Relaxed crystal structures

DyNi4Si (Cmmm), relaxed in r2SCAN:
{"group": "Cmmm", "cell": {"a": 5.009, "b": 8.085, "c": 3.915}, "sites": [["Dy", "2a", 0, 0, 0], ["Ni", "4f", 0.25, 0.25, 0.5], ["Ni", "4i", 0, 0.3411, 0], ["Si", "2c", 0.5, 0, 0.5]]}

Ni6GaSi (P4/mmm), relaxed in r2SCAN:
{"group": "P4/mmm", "cell": {"a": 3.503, "c": 7.001}, "sites": [["Si", "1a", 0, 0, 0], ["Ga", "1b", 0, 0, 0.5], ["Ni", "1c", 0.5, 0.5, 0], ["Ni", "1d", 0.5, 0.5, 0.5], ["Ni", "4i", 0, 0.5, 0.2418]]}

FeNiSi (Pnma), relaxed in r2SCAN:
{"group": "Pnma", "cell": {"a": 4.915, "b": 3.738, "c": 7.258}, "sites": [["Ni", "4c", 0.062, 0.25, 0.7143], ["Fe", "4c", 0.1505, 0.25, 0.0611], ["Si", "4c", 0.6749, 0.25, 0.1098]]}

FeNiSi (Pnma), no spin, relaxed in r2SCAN:
{"group": "Pnma", "cell": {"a": 4.821, "b": 3.758, "c": 6.956}, "sites": [["Ni", "4c", 0.0298, 0.25, 0.7209], ["Fe", "4c", 0.1808, 0.25, 0.0693], ["Si", "4c", 0.706, 0.25, 0.0986]]}

Co2Ni7Si3 (P4/mmm), relaxed in r2SCAN:
{"group": "P4/mmm", "cell": {"a": 3.449, "c": 10.552}, "sites": [["Co", "2f", 0, 0.5, 0], ["Ni", "4i", 0, 0.5, 0.3345], ["Si", "2g", 0, 0, 0.1692], ["Si", "1b", 0, 0, 0.5], ["Ni", "2h", 0.5, 0.5, 0.1698], ["Ni", "1d", 0.5, 0.5, 0.5]]}

CoNiSi (P63/mmc), relaxed in r2SCAN:
{"group": "P6_3/mmc", "cell": {"a": 3.897, "c": 4.88}, "sites": [["Co", "2a", 0, 0, 0], ["Si", "2c", "1/3", "2/3", 0.25], ["Ni", "2d", "1/3", "2/3", 0.75]]}

CoNiSi (Pmc21), relaxed in r2SCAN:
{"group": "Pmc2_1", "cell": {"a": 3.698, "b": 7.016, "c": 4.874}, "sites": [["Co", "2a", 0, 0.4651, 0.04], ["Ni", "2a", 0, 0.8152, 0.172], ["Si", "2a", 0, 0.8532, 0.7033], ["Ni", "2b", 0.5, 0.0418, 0.9571], ["Co", "2b", 0.5, 0.6907, 0.8274], ["Si", "2b", 0.5, 0.6327, 0.288]]}
